Relaxed point defects in CuPbI3 (C2/m)

Each is one defect in a periodic cell, named by the atoms that it adds and removes. Nearby atoms may have rearranged, and its site needn't be the most stable one. Unless it was free, the lattice is the bulk crystal's, which may come from another functional.

One interstitial H atom (Cu10HI30Pb10, charge +1), loosely relaxed in r2SCAN+rVV10:
51
Lattice="7.6894 2.2315 8.6062 1.902 8.9259 -8.516 -11.4935 2.2315 8.4257" pbc="T T T"
I 3.963 8.901 -3.389
Pb -2.394 6.705 -2.727
I 0.671 6.676 -2.069
I 0.624 2.219 -1.815
Cu 1.873 8.921 -1.684
Cu 1.944 4.486 -1.63
I -3.174 4.455 -0.609
I -3.169 8.906 -0.597
H -0.017 2.223 0.06
I 3.181 4.448 0.634
I 3.108 8.965 0.59
I -6.383 11.147 0.576
Cu -1.891 8.906 1.634
Cu -1.941 4.483 1.657
Cu 7.615 11.053 1.729
I -0.633 2.198 1.878
I -0.647 11.138 2.023
I -0.663 6.674 2.072
I 8.953 8.919 2.178
Pb 2.409 6.742 2.691
Pb -7.165 8.883 2.672
Pb 2.611 2.212 2.807
Pb 2.377 11.162 2.753
I -3.897 4.428 3.422
I -3.9 8.918 3.416
I 5.667 6.699 3.507
I 5.678 11.184 3.511
I -7.565 2.268 5.042
I -7.584 6.642 5.033
I 2 4.483 5.111
I 2.022 8.906 5.122
Pb -4.312 2.227 5.846
Pb 5.112 4.476 5.843
Pb -4.295 6.68 5.805
Pb -4.262 11.094 5.844
I -1.193 2.219 6.223
I -1.2 11.181 6.439
I -1.257 6.684 6.471
Cu -9.507 2.219 6.835
Cu -0.077 4.444 6.899
Cu -0.033 8.91 6.853
I -5.022 4.472 7.943
I 4.507 2.224 7.984
I -5.012 8.891 7.957
I 1.228 4.429 9.105
I 1.235 8.924 9.111
Cu -3.702 4.476 10.149
Cu -3.759 8.916 10.218
I -2.577 6.693 10.793
Pb 0.537 6.683 11.202
I -5.779 4.445 11.945

One interstitial H atom (Cu10HI30Pb10, charge -1), relaxed in r2SCAN+rVV10:
51
Lattice="7.6894 2.2315 8.6062 1.902 8.9259 -8.516 -11.4935 2.2315 8.4257" pbc="T T T"
I -2.038 8.886 -4.953
I 4.115 8.914 -3.354
Pb -2.343 6.647 -2.676
I 0.751 6.745 -2.215
Cu 1.99 4.575 -1.663
Cu 2.02 8.942 -1.74
I -3.113 4.391 -0.529
I -3.141 8.912 -0.522
Cu 8.362 11.122 0.394
I -6.724 11.232 0.393
I 3.152 4.431 0.627
I -6.395 6.697 0.566
I 2.941 8.851 0.676
Cu -1.826 4.412 1.721
Cu -1.923 8.95 1.778
I -0.689 2.089 1.93
I -0.593 11.177 1.925
I 8.907 9.027 1.989
I -0.638 6.685 2.073
Pb -7.192 9.003 2.592
Pb 2.348 2.224 2.773
Pb 2.444 6.602 2.809
Pb 2.443 11.166 2.845
I -3.865 4.474 3.483
I -3.909 9.096 3.545
I 5.713 6.57 3.655
I -7.404 2.24 5.036
I -7.398 6.864 5.064
I 2.217 4.411 5.242
I 2.168 8.836 5.157
Pb -4.265 2.192 5.85
Pb -4.205 6.742 5.839
I -10.511 4.614 5.93
I -0.937 11.039 6.107
Pb -4.059 11.363 6.139
I -1.11 2.226 6.286
Pb 5.561 4.174 6.307
I -1.125 6.658 6.368
Cu 0.102 4.43 6.842
Cu 0.106 8.847 6.889
I -5.031 4.497 7.956
I -5.052 8.957 7.963
I 3.915 2.17 8.254
I 1.095 4.531 9.231
Cu -3.807 4.472 10.27
Cu -3.857 8.975 10.274
I -2.514 6.736 10.436
Pb 0.491 6.745 11.361
I -5.817 4.472 12.008
H -4.626 4.497 15.752
Cu -3.016 4.544 15.939

One interstitial H atom (Cu10HI30Pb10, charge -3), loosely relaxed in r2SCAN+rVV10:
51
Lattice="7.6894 2.2315 8.6062 1.902 8.9259 -8.516 -11.4935 2.2315 8.4257" pbc="T T T"
Cu 0.199 9.002 -6.697
I -1.928 8.917 -5.095
I 3.952 9.107 -3.703
Pb -2.388 6.895 -2.499
I 0.751 6.76 -2.236
Cu 1.84 4.42 -1.968
Cu 2.034 8.961 -1.843
I -3.011 4.434 -0.598
I -3.251 9.082 -0.421
I 3.681 8.83 0.106
I 3.026 4.477 0.269
I -6.533 11.273 0.489
I -6.481 6.592 0.68
Cu -1.76 4.491 1.671
Cu -1.956 8.981 1.812
I -0.673 6.766 2.038
I -0.482 2.322 2.139
I 8.981 8.939 2.111
I -0.616 11.103 2.155
Pb 2.614 2.563 2.579
Pb 2.353 7.234 2.56
Pb -7.233 8.991 2.581
Pb 2.264 10.35 2.672
I -3.793 4.404 3.407
I -3.936 8.939 3.585
I 5.651 7.087 3.689
I -7.519 6.696 4.88
I -7.533 2.123 5.079
I 1.991 4.521 5.102
I 2.122 8.914 5.591
Pb -4.307 2.138 5.729
Pb 5.184 4.532 5.696
Pb -4.341 6.58 5.799
Pb -4.391 11.179 5.991
I -1.245 6.663 6.419
I -1.237 2.21 6.485
I -1.266 11.136 6.463
Cu 0.035 4.46 6.895
Cu -0.106 8.897 7.041
I -4.961 4.323 7.892
I -4.683 8.801 7.928
I 4.817 2.459 8.069
I 1.288 4.338 9.103
Cu -4.663 5.501 10.14
H -5.829 6.611 10.195
Cu -4.824 7.861 10.309
I -2.384 6.693 10.627
Pb 0.577 6.391 11.249
I -5.725 4.189 12.102
I -3.206 6.656 14.736
Cu -1.921 4.479 15.306

One interstitial H atom (Cu10HI30Pb10, charge -2, atomic moments summing to 0.5 μB), relaxed in r2SCAN+rVV10:
51
Lattice="7.6894 2.2315 8.6062 1.902 8.9259 -8.516 -11.4935 2.2315 8.4257" pbc="T T T"
I -2.034 8.847 -4.883
I 4.007 8.954 -3.39
Pb -2.42 6.518 -2.67
I 0.675 6.691 -2.188
Cu 1.899 8.925 -1.774
Cu 1.961 4.527 -1.702
I -3.118 8.914 -0.586
I -3.176 4.383 -0.535
I 5.854 10.863 0.019
I -6.659 11.261 0.36
I 3.128 4.463 0.584
I 2.851 8.753 0.635
Cu 8.407 11.309 0.764
Cu -1.88 4.496 1.667
Cu -1.862 8.952 1.686
I -0.579 11.206 1.95
I -0.624 6.702 2.092
I -0.745 2.21 2.213
I 8.962 9.019 2.174
Pb -7.128 9.033 2.562
Pb 2.417 2.262 2.767
Pb 2.496 11.122 2.756
Pb 2.487 6.569 2.863
I -3.934 4.512 3.436
I -3.879 9.09 3.4
I 5.71 6.571 3.585
I -7.399 2.149 4.948
I -7.409 6.923 5.029
I 2.08 8.873 5.128
I 2.302 4.348 5.266
Pb -4.278 2.205 5.782
I -10.375 4.527 5.81
Pb -4.204 6.87 5.772
Pb -4.137 11.63 5.868
I -1.051 11.096 6.126
I -1.159 2.264 6.412
I -1.133 6.625 6.357
Pb 5.825 3.685 6.73
Cu 0.189 4.441 6.809
Cu -0.028 8.882 6.852
H -2.595 13.105 7.721
I -5.03 4.562 7.793
I -4.955 9.034 7.896
I 1.211 8.928 9.13
I 1.141 4.557 9.22
Cu -3.775 4.49 10.075
Cu -3.842 9.007 10.228
I -2.525 6.746 10.378
Pb 0.459 6.753 11.352
I -5.877 4.5 11.648
Cu -3.043 4.781 16.083

One interstitial H atom (Cu10HI30Pb10, atomic moments summing to 0.8 μB), relaxed in r2SCAN+rVV10:
51
Lattice="7.6894 2.2315 8.6062 1.902 8.9259 -8.516 -11.4935 2.2315 8.4257" pbc="T T T"
I 3.99 8.912 -3.397
Pb -2.399 6.709 -2.723
I 0.685 6.739 -2.126
Cu 1.928 8.954 -1.659
Cu 1.898 4.522 -1.649
I -3.104 4.442 -0.571
I -3.136 8.928 -0.585
I -6.4 6.698 0.524
I -6.474 11.181 0.457
I 3.157 4.463 0.601
I 3.124 8.929 0.619
Cu 8.466 11.113 0.78
Cu -1.808 4.415 1.672
Cu -1.862 8.935 1.656
I -0.612 11.154 2.043
I -0.658 2.138 2.101
I -0.627 6.687 2.053
I 8.936 8.976 2.196
Pb -7.137 8.921 2.632
Pb 2.424 2.249 2.75
Pb 2.438 6.707 2.715
Pb 2.458 11.18 2.822
I -3.854 4.473 3.423
I -3.894 8.958 3.43
I 5.729 6.669 3.512
I 5.656 11.137 3.558
I -7.488 2.259 5.002
I -7.531 6.741 5.031
I 2.069 4.467 5.133
I 2.049 8.88 5.141
Pb -4.305 2.202 5.761
Pb -4.268 6.678 5.821
Pb -4.259 11.17 5.834
Pb 5.311 4.462 5.93
I -10.732 4.53 6.19
I -1.119 11.123 6.259
I -1.187 2.244 6.379
I -1.205 6.69 6.451
Cu 0.017 4.459 6.893
Cu -0.001 8.925 6.906
Cu -10.498 2.25 7.574
H 7.137 2.242 7.813
I -5.002 4.466 7.935
I -5.01 8.928 7.931
I 4.287 2.221 8.023
I 1.235 4.464 9.155
Cu -3.75 4.457 10.205
Cu -3.713 8.934 10.171
I -2.506 6.691 10.604
Pb 0.557 6.679 11.282
I -5.803 4.467 11.942
